Relaxed structures: amorphous SiO2/HfO2 with an oxide layer of 75% Ra and 25% Nd

Each slab has the added oxide between SiO2 below and HfO2 above. Learned potentials melted, quenched and relaxed it. DFT then relaxed only its middle, for up to 12 steps.

A slab (Hf24Nd2O105Ra6Si24), relaxed in r2SCAN:
161
Lattice="10.5 0 0 0 10.5 0 0 0 30" pbc="T T F"
O 8.34 2.939 5.257
O 9.342 5.638 5.496
O 2.795 9.296 5.687
O 4.373 0.968 5.845
O 0.24 7.899 5.82
O 0.444 3.66 5.855
Si 9.357 4.074 5.943
O 2.63 5.498 5.961
O 7.881 7.636 6.217
O 5.598 9.187 6.267
O 5.832 3.13 6.385
Si 9.432 7.019 6.364
Si 4.148 9.952 6.392
O 2.979 3.093 6.461
Si 1.805 4.212 6.586
O 5.072 6.774 6.554
Si 1.552 8.604 6.56
Si 4.413 2.364 6.693
Si 7.42 2.819 6.665
Si 6.339 7.835 6.831
Si 3.541 6.37 7.009
O 8.438 3.956 7.341
O 2.469 7.542 7.424
O 0.802 9.751 7.423
O 7.462 1.465 7.598
O 9.897 6.681 7.904
O 1.189 4.68 8.043
O 3.784 10.035 7.985
O 4.423 2.023 8.281
O 3.766 5.393 8.284
O 6.7 7.83 8.409
O 9.77 1.144 8.649
Si 0.62 0.262 8.662
O 1.883 1.278 8.663
Si 3.447 0.871 8.846
Si 0.252 5.694 8.904
Si 8.202 1.289 9.053
O 8.046 2.776 9.658
O 9.458 5.048 9.694
Si 4.117 5.652 9.817
O 5.727 5.893 9.911
Si 6.452 7.353 9.935
O 0.572 9.875 10.03
O 7.701 0.238 10.169
O 1.056 6.207 10.239
O 3.452 7.005 10.336
O 3.924 0.608 10.352
O 7.897 7.093 10.642
O 3.563 4.45 10.701
O 5.715 3.1 10.79
O 5.529 8.387 10.805
Si 7.288 3.198 10.979
Si 8.709 5.714 10.951
O 2.775 9.189 11.271
Si 3.984 8.083 11.403
Si 1.18 9.437 11.452
O 7.672 4.639 11.567
Si 4.495 3.642 11.741
Si 7.452 0.541 11.78
Si 4.246 0.776 11.944
Si 0.792 6.413 11.868
O 5.865 0.446 12.075
O 7.785 2.121 12.098
O 3.678 2.3 12.13
O 0.685 8.014 12.058
O 9.764 5.919 12.157
O 0.811 10.405 12.686
O 8.363 10.192 12.767
O 4.089 7.745 12.939
O 1.74 5.79 13.028
O 4.919 4.301 13.094
O 3.715 0.123 13.289
Hf 9.888 0.199 14.202
Ra 6.275 8.759 14.176
Nd 2.494 8.942 14.308
Ra 7.094 3.841 14.362
O 9.521 2.069 14.59
Ra 3.089 2.801 14.739
Si 1.716 5.827 14.758
O 0.844 4.481 15.145
O 0.986 7.205 15.156
O 1.029 0.074 15.444
O 3.192 5.646 15.424
O 6.378 6.34 15.393
O 8.774 9.769 15.524
O 4.197 8.961 15.69
Hf 10.118 3.186 16.098
O 5.316 3.699 16.351
O 6.596 1.269 16.541
O 8.727 4.517 16.462
Hf 5.071 5.716 16.65
Ra 8.866 7.178 16.602
O 3.427 1.089 16.739
O 6.728 8.984 17.231
Hf 8.007 0.122 17.306
Hf 1.58 0.464 17.429
O 0.963 2.492 17.357
Hf 4.668 9.096 17.548
Hf 4.981 2.024 17.645
O 8.973 2.201 17.686
O 4.444 7.173 17.978
O 10.18 10.107 18.023
O 6.652 5.558 18.065
Hf 7.698 3.878 18.218
O 2.701 9.485 18.271
O 3.746 3.34 18.484
O 4.988 0.224 18.868
O 6.416 2.637 19.093
O 7.878 10.332 19.29
Hf 10.463 2.684 19.356
O 1.56 1.218 19.477
O 9.083 4.23 19.503
Ra 2.127 6.764 19.849
O 1.268 4.012 19.958
Hf 9.941 10.003 20.087
Ra 6.477 7.205 20.208
Hf 3.102 3.325 20.307
Hf 2.944 10.21 20.279
O 1.232 9.197 20.425
Nd 6.503 0.959 20.606
O 9.539 1.468 20.729
O 9.107 8.438 20.837
O 4.093 8.651 20.805
O 3.988 1.498 20.893
O 3.975 4.974 20.858
O 2.623 3.265 22.487
O 7.875 3.264 22.477
O 2.624 6.763 22.488
O 7.876 6.764 22.477
O 2.623 10.266 22.488
O 7.874 10.265 22.478
O 5.149 3.26 22.682
O 10.402 3.261 22.677
O 5.149 6.759 22.68
O 10.403 6.762 22.675
O 5.149 10.26 22.682
O 10.401 10.26 22.679
Hf 4.036 1.511 22.974
Hf 9.288 1.51 22.962
Hf 4.036 5.01 22.974
Hf 9.288 5.011 22.962
Hf 4.037 8.51 22.973
Hf 9.289 8.51 22.962
Hf 1.371 3.26 24.07
Hf 6.625 3.259 24.064
Hf 1.371 6.76 24.069
Hf 6.625 6.759 24.063
Hf 1.371 10.259 24.07
Hf 6.625 10.259 24.064
O 2.665 1.513 24.447
O 7.918 1.513 24.434
O 2.665 5.01 24.445
O 7.918 5.012 24.432
O 2.666 8.512 24.444
O 7.917 8.511 24.432
O 0.225 1.51 24.49
O 5.479 1.509 24.495
O 0.224 5.011 24.491
O 5.478 5.01 24.495
O 0.224 8.509 24.492
O 5.478 8.509 24.495

A slab (Hf24Nd2O105Ra6Si24), relaxed in r2SCAN:
161
Lattice="10.5 0 0 0 10.5 0 0 0 30" pbc="T T F"
O 6.88 1.986 5.331
O 9.453 3.037 5.32
O 0.9 5.006 5.424
O 8.8 5.603 5.545
O 7.811 8.13 5.566
O 8.746 0.333 5.704
O 3.539 5.602 5.722
O 6.226 5.941 5.824
Si 8.409 1.913 5.907
Si 9.922 4.499 5.94
O 1.839 7.519 5.935
O 4.389 0.881 5.983
O 4.967 3.49 6.029
Si 2.026 5.938 6.188
Si 7.684 6.596 6.167
O 2.057 10.131 6.235
Si 5.539 1.998 6.253
Si 4.941 5.082 6.34
O 10.185 8.838 6.253
Si 8.664 9.329 6.314
Si 1.22 8.806 6.677
Si 3.386 0.126 7.024
O 8.416 2.32 7.478
O 10.035 4.465 7.569
O 3.985 9.291 7.71
O 5.978 1.661 7.799
O 1.813 5.718 7.789
O 7.998 6.759 7.782
O 8.048 9.364 7.834
O 4.933 5.23 7.944
O 3.024 1.074 8.268
O 1.264 8.725 8.299
O 1.68 3.224 8.366
Si 0.859 4.606 8.483
O 5.887 7.891 8.493
Si 7.259 2.281 8.593
Si 7.469 8.053 8.634
Si 4.512 8.521 9.011
Si 2.767 2.352 9.184
O 6.726 3.688 9.274
Si 5.197 4.357 9.281
O 4.149 3.146 9.376
O 3.55 7.317 9.478
O 7.9 1.353 9.73
O 10.08 9.995 9.674
Si 0.767 8.877 9.816
O 0.379 4.891 9.995
O 7.8 8.197 10.221
O 4.787 9.513 10.25
O 0.306 7.428 10.348
Si 9.134 0.559 10.428
O 4.924 5.321 10.548
O 2.226 1.984 10.653
Si 3.812 6.475 10.844
O 10.101 1.759 10.936
O 1.884 9.353 10.884
Si 0.776 6.074 11.109
O 2.388 5.891 11.316
O 8.456 10.352 11.676
Si 1.045 1.897 11.757
Si 7.832 8.821 11.779
Si 4.826 9.066 11.818
Nd 9.026 3.958 11.903
O 4.378 7.498 11.951
O 6.326 9.16 12.329
O 10.437 5.733 12.394
Si 2.142 9.662 12.489
O 3.759 9.988 12.608
O 1.327 0.583 12.683
O 0.754 3.148 12.664
O 8.696 8.115 12.848
O 7.555 5.26 12.925
O 7.866 2.849 13.542
O 1.74 8.564 13.548
Si 6.992 4.184 14.055
O 5.391 4.15 14.229
Ra 9.325 0.63 14.471
Ra 2.873 3.465 14.551
Ra 9.329 6.623 14.668
O 7.593 4.719 15.485
O 1.003 1.996 15.627
O 7.003 10.082 15.679
Nd 1.955 8.206 15.84
O 10.414 8.893 15.906
O 4.278 1.574 16.04
O 4.196 8.726 16.015
Hf 5.227 10.336 16.262
Ra 5.397 6.244 16.381
O 2.484 6.021 16.62
O 9.28 1.51 17.116
Hf 0.621 2.007 17.454
O 2.502 3.414 17.577
Ra 8.625 9.353 17.63
Ra 7.742 3.447 17.759
O 7.675 6.356 17.903
Hf 3.825 1.993 17.962
O 2.136 0.713 18.144
O 5.202 0.321 18.233
Hf 1.954 5.283 18.371
O 0.242 3.904 18.532
O 5.166 3.431 18.565
O 0.858 6.966 18.68
O 5.437 7.351 18.979
O 10.415 0.244 19.321
Hf 7.343 6.712 19.721
O 7.399 0.168 19.839
O 3.463 5.457 19.795
Hf 1.865 0.283 20.123
O 3.613 1.672 20.072
O 8.705 8.141 20.059
O 3.514 9.404 20.169
Hf 5.405 0.267 20.284
O 8.728 2.528 20.337
O 8.937 5.5 20.293
Hf 10.438 7.245 20.411
Hf 4.786 3.833 20.457
Hf 10.141 3.896 20.485
Hf 4.321 7.606 20.49
Hf 9.066 0.661 20.664
O 6.044 5.396 20.88
O 0.9 1.984 20.971
O 5.953 2.136 20.998
O 0.94 5.462 20.975
O 5.907 8.85 21.026
O 0.962 8.97 20.972
O 4.835 0.255 22.596
O 10.084 0.253 22.592
O 10.083 3.748 22.588
O 4.834 3.753 22.596
O 4.834 7.253 22.595
O 10.082 7.251 22.588
O 2.114 0.252 22.787
O 7.364 0.257 22.79
O 2.114 3.754 22.784
O 7.362 3.755 22.79
O 2.113 7.252 22.788
O 7.363 7.256 22.795
Hf 0.999 2.002 23.069
Hf 6.248 2.006 23.079
Hf 1.001 5.501 23.07
Hf 6.251 5.505 23.08
Hf 1.001 9.002 23.072
Hf 6.252 9.007 23.078
Hf 3.587 0.252 24.179
Hf 8.838 0.255 24.179
Hf 3.584 3.752 24.179
Hf 8.839 3.752 24.177
Hf 3.587 7.252 24.18
Hf 8.841 7.253 24.18
O 10.136 2.003 24.548
O 10.137 5.501 24.545
O 10.137 8.998 24.548
O 2.442 2.005 24.595
O 4.884 2.003 24.556
O 7.693 2.006 24.604
O 2.442 5.502 24.601
O 4.885 5.504 24.555
O 7.695 5.504 24.606
O 2.442 9.003 24.602
O 4.885 9.002 24.552
O 7.695 9.009 24.605

A slab (Hf24Nd2O105Ra6Si24), relaxed in r2SCAN:
161
Lattice="10.5 0 0 0 10.5 0 0 0 30" pbc="T T F"
O 8.882 0.385 5.016
O 0.942 1.291 5.109
O 3.593 0.827 5.243
O 0.524 9.231 5.238
O 6.196 0.616 5.328
O 0.556 6.672 5.47
Si 10.387 0.167 5.595
O 7.774 2.646 5.809
O 2.601 3.229 5.751
Si 7.65 1.052 5.861
Si 2.325 1.642 5.852
O 9.667 4.363 5.967
O 2.803 8.039 5.974
Si 1.197 8.036 6.091
Si 4.857 0.524 6.226
O 7.023 5.058 6.231
O 5.389 7.23 6.158
Si 0.125 5.529 6.536
Si 8.195 3.984 6.588
O 4.294 5.002 6.562
Si 5.708 5.776 6.819
Si 4.173 8.086 6.835
O 4.696 9.592 6.927
Si 2.924 4.26 6.966
O 10.269 0.291 7.206
O 1.544 5.079 7.196
O 7.701 0.554 7.413
O 2.305 1.253 7.455
O 4.858 1.587 7.484
O 9.619 6.216 7.63
O 0.794 8.129 7.688
O 8.791 8.791 8.11
Si 8.999 10.402 8.116
O 8.339 3.732 8.184
O 3.883 7.493 8.329
Si 3.509 1.893 8.361
O 3.242 3.494 8.371
O 5.988 5.991 8.407
Si 9.894 7.629 8.366
Si 5.183 7.125 9.29
O 9.341 0.219 9.634
O 6.008 8.522 9.55
Si 8.753 3.55 9.727
O 3.419 1.353 9.876
O 10.087 2.64 9.923
O 10 7.435 9.941
O 9.096 4.99 10.35
O 7.543 2.84 10.581
Si 10.099 1.194 10.665
O 4.857 6.553 10.775
O 6.633 0.327 10.899
Si 9.987 6.184 10.944
Si 6.379 9.226 10.975
O 1.076 0.714 11.087
Si 2.59 1.42 11.287
O 1.03 5.948 11.314
O 7.713 8.532 11.54
Si 7.445 1.555 11.611
O 2.226 2.962 11.671
O 9.042 1.163 11.923
O 5.191 8.851 12.034
O 2.873 7.602 12.095
Si 4.495 7.37 12.167
O 9.281 6.61 12.315
O 3.327 0.742 12.505
Si 1.841 6.464 12.617
Si 8.446 7.914 12.843
Si 1.523 3.611 12.988
O 10.464 3.836 12.952
O 6.883 1.921 13.058
O 2.486 5.035 13.139
O 9.371 9.019 13.53
O 4.814 6.669 13.556
Ra 8.144 4.423 13.86
O 7.535 7.179 13.927
Ra 1.57 9.835 13.934
O 1.244 6.982 14.015
O 2.011 3.032 14.403
Ra 4.505 2.148 14.486
Nd 8.239 0.33 14.697
Hf 2.332 5.376 15.318
O 10.208 0.317 15.51
Nd 5.869 7.447 15.498
O 7.234 9.225 15.913
O 7.621 2.374 15.962
Ra 9.736 7.532 15.97
O 2.897 0.719 16.072
O 0.682 5.184 16.144
O 3.253 6.959 16.206
O 7.427 5.822 16.297
O 3.64 4.151 16.373
Ra 0.499 2.469 16.639
O 4.572 9.139 17.215
Hf 3.619 0.339 17.754
O 5.356 1.452 17.806
Hf 7.227 2.392 17.822
O 5.559 6.801 18.095
Hf 3.658 7.505 18.051
Hf 7.26 5.665 18.21
Hf 3.978 3.853 18.278
O 8.429 0.865 18.425
O 5.959 4.019 18.387
O 8.547 3.96 18.375
O 8.536 7.328 18.441
O 2.686 2.246 18.505
O 2.375 9.188 18.484
O 2.838 5.59 18.627
Ra 6.748 9.368 18.565
O 0.083 2.305 19.526
O 0.058 5.669 19.601
Hf 9.395 0.722 20.19
Hf 9.585 3.975 20.181
Hf 9.434 7.296 20.217
O 3.581 0.429 20.332
O 3.597 7.552 20.305
Hf 2.034 2.181 20.434
O 3.62 3.87 20.394
Hf 1.991 5.729 20.44
O 8.05 5.716 20.485
Hf 2.224 9.253 20.476
O 0.912 0.289 20.637
O 8.146 2.305 20.612
O 8.56 9.257 20.555
O 0.94 7.682 20.661
O 1.135 3.954 21.003
O 5.655 9.225 21.593
O 5.567 2.219 21.719
O 5.553 5.728 21.714
Hf 4.608 0.487 22.235
O 8.988 0.548 22.231
Hf 4.611 3.967 22.236
O 9.043 4.051 22.188
O 8.97 7.395 22.221
Hf 4.612 7.468 22.236
O 3.075 2.147 22.283
O 3.069 5.793 22.259
O 3.18 9.215 22.323
Hf 7.517 2.229 22.559
Hf 7.516 5.732 22.558
Hf 7.517 9.23 22.562
O 6.626 0.48 23.184
O 0.602 2.22 23.215
O 6.628 3.98 23.177
O 0.601 5.725 23.218
O 6.626 7.48 23.186
O 0.6 9.224 23.227
Hf 10.038 0.478 23.931
Hf 10.04 3.978 23.919
Hf 10.039 7.478 23.927
O 3.679 0.476 24.105
O 3.681 3.98 24.103
O 3.683 7.478 24.115
Hf 2.352 2.225 24.152
Hf 2.353 5.726 24.154
Hf 2.353 9.224 24.157
O 8.824 2.228 24.278
O 8.822 5.722 24.274
O 8.822 9.224 24.284
O 1.313 0.478 25
O 1.313 3.973 24.991
O 1.312 7.472 24.999

A slab (Hf24Nd2O105Ra6Si24), relaxed in r2SCAN:
161
Lattice="10.5 0 0 0 10.5 0 0 0 30" pbc="T T F"
O 8.595 2.858 5.229
O 0.786 3.398 5.405
O 10.207 0.818 5.493
O 5.875 2.416 5.55
O 2.65 5.409 5.567
O 3.262 2.797 5.703
Si 10.053 2.413 5.831
O 3.583 8.041 5.777
O 1.741 9.798 5.769
O 4.184 0.282 5.989
Si 7.246 3.088 6.13
Si 2.167 3.931 6.108
Si 4.482 1.883 6.234
O 9.866 8.601 6.187
O 5.073 6.066 6.341
Si 0.245 10.005 6.303
O 7.181 4.684 6.412
Si 3.532 6.531 6.381
O 7.477 7.368 6.379
Si 3.209 9.513 6.364
Si 6.567 6.095 6.915
Si 8.673 8.107 7.211
O 10.048 2.59 7.441
O 7.49 2.323 7.539
O 2.063 4.099 7.742
O 4.572 2.184 7.823
O 2.935 6.519 7.901
O 0.291 10.341 7.893
O 3.147 9.309 7.967
O 8.343 9.506 8.006
Si 8.811 2.454 8.461
O 6.499 6.269 8.536
O 8.938 7.068 8.48
Si 2.335 5.307 8.813
Si 9.527 10.202 8.903
O 8.974 1.148 9.386
Si 4.723 1.477 9.358
O 8.774 3.784 9.365
O 0.927 5.465 9.538
Si 7.649 6.864 9.494
Si 3.134 9.528 9.527
O 5.927 0.3 9.653
O 3.367 0.626 9.722
O 4.445 8.659 9.914
O 3.427 5.284 10.037
O 7.076 8.264 10.137
O 1.866 8.888 10.266
O 9.856 9.496 10.286
Si 5.834 9.312 10.368
O 4.941 2.625 10.466
O 7.894 5.834 10.719
Si 8.584 4.31 10.89
Si 0.595 5.721 11.092
O 10.428 7.171 11.068
Si 0.491 8.683 11.091
O 10.02 4.658 11.604
Si 3.498 5.678 11.628
O 7.821 3.322 11.81
O 5.685 9.338 12.002
Si 4.615 2.816 12.099
O 1.895 5.662 12.087
O 4.033 7.164 12.073
O 4.355 4.473 12.312
O 3.228 2.04 12.362
O 0.624 8.97 12.637
O 3.207 9.863 12.686
Nd 7.737 1.267 12.811
Si 4.323 8.692 12.836
O 0.936 1.039 12.941
O 5.704 2.216 13.084
Si 2.511 0.824 13.19
Ra 7.187 7.206 13.249
O 8.532 9.515 13.174
Si 9.949 8.987 13.795
O 9.662 7.434 14.234
O 4.839 8.318 14.274
O 8.899 1.701 14.578
O 2.613 0.942 14.816
O 0.774 3.445 14.791
Nd 0.729 5.647 14.842
Hf 0.369 1.471 14.908
O 0.012 9.841 15.035
O 2.186 5.734 16.53
Ra 2.96 3.074 16.631
Ra 8.467 3.398 16.561
O 9.931 5.608 16.645
Ra 3.03 9.165 16.607
Ra 8.76 8.738 16.927
O 0.531 1.69 16.979
O 6.228 2.746 17.571
O 0.965 8.026 17.603
O 6.364 8.01 17.627
Hf 0.833 5.973 18.075
Ra 5.435 5.514 18.187
O 4.378 0.151 18.846
O 9.487 3.178 18.872
O 4.027 7.66 18.853
O 1.693 10.418 18.904
O 6.939 0.111 18.983
O 4.185 3.268 18.967
O 1.695 4.252 18.984
O 9.524 7.202 18.971
O 9.634 10.418 19.004
Hf 0.328 1.609 19.057
Hf 5.677 1.805 19.19
Hf 5.681 8.975 19.186
Hf 0.565 8.751 19.52
O 1.427 6.822 19.868
O 7.355 5.26 19.963
O 1.828 1.902 20.429
Hf 8.294 0.07 20.54
Hf 3.05 0.18 20.504
O 7.155 2.103 20.527
Hf 2.986 3.611 20.451
Hf 8.518 3.64 20.543
O 7.186 8.546 20.461
Hf 8.434 6.899 20.566
Hf 3.175 7.296 20.622
O 4.012 5.405 20.887
O 9.664 1.702 20.977
O 4.364 1.808 21.019
O 1.961 8.993 20.956
O 4.494 8.968 21.024
O 9.66 5.295 21.112
O 9.64 8.867 21.062
O 3.22 0.1 22.689
O 8.47 0.106 22.683
O 3.216 3.604 22.686
O 8.465 3.606 22.684
O 3.218 7.104 22.689
O 8.468 7.098 22.686
O 0.495 0.099 22.885
O 5.747 0.1 22.875
O 0.493 3.6 22.889
O 5.743 3.6 22.877
O 0.495 7.094 22.887
O 5.745 7.101 22.877
Hf 4.629 1.849 23.167
Hf 9.881 1.849 23.17
Hf 9.879 5.347 23.176
Hf 4.629 5.35 23.166
Hf 9.882 8.847 23.17
Hf 4.629 8.851 23.171
Hf 1.966 0.098 24.274
Hf 7.216 0.1 24.266
Hf 1.967 3.598 24.275
Hf 7.213 3.599 24.268
Hf 1.967 7.096 24.276
Hf 7.214 7.099 24.268
O 3.26 1.849 24.64
O 8.508 1.852 24.639
O 8.508 5.349 24.648
O 3.263 5.35 24.643
O 3.26 8.852 24.646
O 8.508 8.853 24.637
O 0.818 1.848 24.701
O 6.066 1.85 24.693
O 0.82 5.347 24.707
O 6.067 5.35 24.692
O 0.818 8.846 24.699
O 6.068 8.851 24.694

A slab (Hf24Nd2O105Ra6Si24), relaxed in r2SCAN:
161
Lattice="10.5 0 0 0 10.5 0 0 0 30" pbc="T T F"
O 2.804 2.815 5.331
O 8.186 3.61 5.313
O 4.209 0.537 5.542
O 5.684 2.677 5.479
O 9.304 6.249 5.569
O 7.726 0.898 5.697
O 0.268 4.088 5.652
O 0.856 7.983 5.754
Si 4.201 2.12 5.904
Si 7.235 2.443 5.987
Si 9.264 4.665 5.986
O 8.827 8.846 5.996
O 6.186 9.282 5.975
O 3.549 8.567 6.062
Si 1.425 3.113 6.223
Si 9.853 7.605 6.305
Si 4.667 9.713 6.363
Si 7.643 9.903 6.388
O 0.707 1.694 6.617
Si 2.077 8.446 6.738
O 1.689 9.894 7.342
O 4.124 2.274 7.51
O 8.797 4.752 7.541
O 7.365 2.613 7.61
O 1.978 3.761 7.608
Si 0.971 0.713 7.9
O 10.065 7.369 7.932
O 2.145 7.383 7.97
O 4.688 10.034 7.952
O 7.71 10.076 7.999
Si 2.926 2.761 8.477
Si 7.881 3.848 8.527
O 6.468 4.8 8.564
O 10.11 0.345 8.663
O 1.993 1.491 8.907
Si 0.854 7.152 8.935
Si 8.712 10.255 9.282
O 3.96 5.773 9.37
O 1.181 5.641 9.53
Si 4.503 10.376 9.509
Si 5.489 5.279 9.727
O 4.558 1.473 9.868
O 3.005 3.571 9.853
O 8.46 3.66 9.968
Si 2.635 5.153 10.077
O 8.686 8.824 10.127
O 3.082 9.85 10.064
O 5.642 9.437 10.202
O 1.227 8.055 10.253
O 6.083 6.644 10.387
O 8.379 0.797 10.521
O 5.423 4.014 10.782
Si 5.559 8.047 11.02
Si 4.761 2.552 11.11
Si 2.552 8.701 11.058
O 3.974 7.855 11.415
O 2.631 5.226 11.702
Si 8.401 8.438 11.706
O 5.862 1.707 11.909
Si 8.912 0.822 12.059
O 6.805 8.26 12.073
O 3.55 2.751 12.179
Ra 8.756 4.622 12.25
O 10.379 1.462 12.26
O 9.301 7.278 12.355
O 1.953 9.154 12.449
O 8.964 9.758 12.568
Si 2.697 3.995 12.782
O 1.119 3.645 13.094
O 7.986 1.533 13.179
Si 6.444 1.981 13.39
Si 0.666 2.084 13.618
O 6.389 3.584 13.768
Nd 0.344 8.659 13.802
O 3.49 4.519 14.127
O 1.968 1.361 14.163
O 5.548 1.313 14.612
O 1.665 7.18 14.819
O 10.155 2.133 14.886
Hf 3.463 6.402 15.242
Hf 5.029 3.247 15.366
O 4.77 7.753 15.401
O 9.569 7.664 16.012
O 1.14 9.605 16.235
Nd 1.372 1.643 16.421
O 4.622 5.051 16.365
O 3.557 2.554 16.582
O 6.505 3.049 16.63
Ra 4.424 10.054 16.676
Hf 0.846 7.733 16.79
Ra 6.946 6.583 16.916
O 2.531 6.4 17.104
Ra 8.912 10.191 17.289
O 1.262 3.745 17.374
Hf 3.076 4.434 17.68
O 0.405 0.944 18.568
Hf 6.498 2.803 18.552
O 5.478 8.249 18.632
O 8.221 1.757 18.838
O 0.435 7.937 18.761
O 8.236 8.114 18.834
O 5.46 1.032 18.857
O 4.652 3.81 18.91
O 7.328 4.644 19.007
Ra 10.301 4.35 19.396
O 2.482 5.031 19.584
O 2.93 10.305 19.707
Hf 6.657 8.4 20.163
Hf 1.266 0.82 20.251
Ra 2.783 7.673 20.28
Hf 9.631 8.017 20.398
Hf 4.413 0.858 20.515
O 2.743 2.283 20.569
O 8.043 9.833 20.629
Hf 3.778 4.051 20.707
Hf 8.611 1.311 20.779
Hf 7.135 4.93 20.937
O 7.85 6.774 20.873
O 10.439 2.241 21.051
O 7.739 2.971 21.117
O 5.282 5.759 21.068
O 0.133 6.449 21.115
O 0.255 9.705 21.083
O 5.248 2.695 21.188
O 5.31 9.667 21.169
O 3.949 0.94 22.797
O 9.2 0.933 22.797
O 3.946 4.428 22.793
O 9.197 4.436 22.796
O 3.951 7.934 22.792
O 9.199 7.933 22.798
O 1.226 0.933 22.995
O 6.479 0.934 22.988
O 1.224 4.434 22.993
O 6.475 4.431 22.99
O 1.227 7.932 22.986
O 6.477 7.934 22.994
Hf 0.112 2.683 23.281
Hf 5.36 2.682 23.281
Hf 0.111 6.183 23.281
Hf 5.364 6.182 23.276
Hf 0.113 9.682 23.281
Hf 5.365 9.684 23.278
Hf 2.699 0.933 24.382
Hf 7.948 0.933 24.38
Hf 2.698 4.432 24.38
Hf 7.945 4.432 24.381
Hf 2.699 7.931 24.376
Hf 7.949 7.932 24.384
O 3.993 6.182 24.746
O 3.993 9.684 24.748
O 1.55 2.683 24.808
O 3.991 2.684 24.756
O 6.799 2.682 24.807
O 9.24 2.685 24.752
O 1.552 6.185 24.806
O 6.801 6.183 24.805
O 9.242 6.184 24.756
O 1.552 9.68 24.807
O 6.802 9.686 24.808
O 9.243 9.683 24.754

A slab (Hf24Nd2O105Ra6Si24), relaxed in r2SCAN:
161
Lattice="10.5 0 0 0 10.5 0 0 0 30" pbc="T T F"
O 7.322 1.73 5.386
O 6.641 9.567 5.465
O 9.236 10.458 5.494
O 0.609 8.67 5.61
O 7.77 4.581 5.703
O 7.495 7.1 5.651
Si 7.697 0.242 5.938
O 1.306 0.767 5.854
O 10.034 6.24 5.917
O 2.22 6.694 6.111
O 4.83 7.526 6.053
Si 0.179 10.134 6.149
Si 6.352 8.117 6.197
O 3.028 2.708 6.324
Si 7.357 3.101 6.292
Si 8.454 5.959 6.293
O 4.219 4.967 6.413
Si 0.727 7.261 6.411
Si 3.73 6.478 6.678
O 5.844 3.1 6.909
Si 1.938 1.7 7.026
Si 4.263 3.494 7.08
O 8.655 2.882 7.221
O 7.672 0.173 7.572
O 0.671 2.4 7.827
O 6.643 8.289 7.78
O 0.143 10.117 7.779
O 8.443 6.073 7.927
O 0.541 7.594 8.012
O 2.887 0.908 8.113
O 3.634 6.554 8.275
Si 9.725 2.888 8.408
Si 7.491 9.409 8.581
O 3.903 3.24 8.673
Si 0.024 8.908 8.86
O 10.012 4.357 9.043
O 8.895 8.689 8.98
Si 9.126 5.695 9.408
O 9.379 1.801 9.523
Si 3.457 0.771 9.643
O 5.026 1.281 9.8
Si 3.744 6.732 9.857
O 5.884 4.373 9.978
O 6.861 9.936 9.981
Si 4.343 3.916 10.076
O 5.326 7.021 10.183
O 7.815 5.98 10.315
O 0.465 9.273 10.323
O 3.531 9.794 10.295
O 3.444 5.232 10.365
O 2.346 1.511 10.596
Si 6.277 5.785 10.732
O 10.215 5.941 10.67
O 2.683 7.573 10.73
Si 6.184 0.693 10.837
Si 9.062 1.895 11.084
O 7.446 1.758 11.171
O 1.414 3.788 11.413
O 4.021 3.165 11.482
O 9.363 3.413 11.645
Si 3.022 8.958 11.622
Si 2.492 2.623 11.747
Si 0.034 4.626 11.661
O 9.947 0.754 11.849
Si 0.168 9.745 11.874
O 5.657 0.308 12.252
O 6.057 5.707 12.294
O 1.732 9.709 12.347
O 3.939 8.448 12.807
O 9.796 8.818 12.834
Ra 6.609 8.507 12.928
O 0.084 5.232 13.116
O 2.445 2.191 13.296
Ra 3.317 5.784 13.331
Ra 7.064 3.659 13.596
Nd 10.046 6.954 14.344
O 4.547 3.392 14.649
O 7.799 6.559 14.632
Si 3.066 2.725 14.753
O 2.009 3.883 15.235
O 1.671 6.728 15.28
O 4.699 6.582 15.413
O 8.854 3.011 15.493
O 6.322 8.873 15.643
O 3.151 1.548 15.845
Ra 0.272 1.366 15.929
Hf 6.463 6.702 16.08
Ra 3.306 8.695 16.203
O 9.946 5.888 16.492
O 6.821 4.699 16.584
Hf 1.56 5.279 16.748
Hf 8.821 4.276 16.903
Nd 5.044 2.92 16.972
O 8.426 0.249 17.335
Hf 6.798 9.704 17.371
O 0.379 3.85 17.714
O 3.264 4.165 17.765
O 5.416 0.591 17.895
O 6.917 7.632 17.918
O 1.674 6.883 18.031
O 0.298 0.623 18.421
O 4.275 7.5 18.498
O 8.567 3.571 18.764
O 5.554 3.78 19.065
Ra 9.523 7.405 19.073
Hf 8.841 0.591 19.365
O 7.243 9.657 19.454
Hf 2.71 7.163 19.7
Hf 0.33 3.794 19.794
Hf 3.532 3.86 19.76
Hf 5.825 7.369 19.8
O 2.005 2.429 19.889
O 2.116 9.099 19.863
Hf 5.648 0.493 20
O 1.957 5.142 19.982
O 7.165 5.907 20.042
Hf 1.287 0.392 20.115
O 7.261 1.73 20.101
Hf 7.173 3.938 20.146
O 4.381 5.864 20.443
O 9.875 9.671 20.397
O 4.447 2.021 20.492
O 9.965 2.002 20.475
O 9.784 5.329 20.493
O 4.862 9.13 20.491
O 0.66 0.383 22.099
O 5.91 0.383 22.089
O 0.659 3.881 22.096
O 5.907 3.886 22.089
O 0.661 7.387 22.095
O 5.909 7.383 22.087
O 3.382 0.387 22.281
O 8.635 0.384 22.289
O 3.378 3.884 22.28
O 8.633 3.885 22.288
O 3.383 7.385 22.288
O 8.631 7.387 22.283
Hf 4.498 2.136 22.568
Hf 9.75 2.135 22.58
Hf 4.496 5.634 22.57
Hf 9.746 5.638 22.574
Hf 4.498 9.136 22.568
Hf 9.75 9.135 22.579
Hf 1.917 0.384 23.68
Hf 7.162 0.383 23.675
Hf 1.912 3.883 23.678
Hf 7.159 3.884 23.675
Hf 1.912 7.384 23.679
Hf 7.159 7.384 23.674
O 5.866 2.137 24.042
O 0.614 5.639 24.047
O 5.862 5.635 24.046
O 5.866 9.136 24.043
O 0.618 2.136 24.056
O 3.062 2.135 24.097
O 8.307 2.134 24.101
O 3.056 5.63 24.099
O 8.304 5.637 24.098
O 0.62 9.133 24.054
O 3.062 9.138 24.098
O 8.308 9.132 24.102
